Relaxed crystal structures

Cu2HgI4 (I-4), relaxed in r2SCAN:
{"group": "I-4", "cell": {"a": 6.221, "c": 12.165}, "sites": [["Cu", "2a", 0, 0, 0], ["Cu", "2c", 0, 0.5, 0.25], ["Hg", "2b", 0, 0, 0.5], ["I", "8g", 0.2692, 0.2651, 0.6328]]}

LiCuHgCl4 (I-4), relaxed in r2SCAN:
{"group": "I-4", "cell": {"a": 5.62, "c": 10.875}, "sites": [["Li", "2a", 0, 0, 0], ["Cu", "2c", 0, 0.5, 0.25], ["Hg", "2b", 0, 0, 0.5], ["Cl", "8g", 0.2721, 0.2544, 0.6321]]}

LiCuHgBr4 (I-4), relaxed in r2SCAN:
{"group": "I-4", "cell": {"a": 5.869, "c": 11.608}, "sites": [["Li", "2a", 0, 0, 0], ["Cu", "2c", 0, 0.5, 0.25], ["Hg", "2b", 0, 0, 0.5], ["Br", "8g", 0.2639, 0.2564, 0.635]]}

LiCuHgBr4 (I-4), relaxed in r2SCAN:
{"group": "I-4", "cell": {"a": 5.877, "c": 11.455}, "sites": [["Cu", "2a", 0, 0, 0], ["Li", "2c", 0, 0.5, 0.25], ["Hg", "2b", 0, 0, 0.5], ["Br", "8g", 0.262, 0.2721, 0.6298]]}
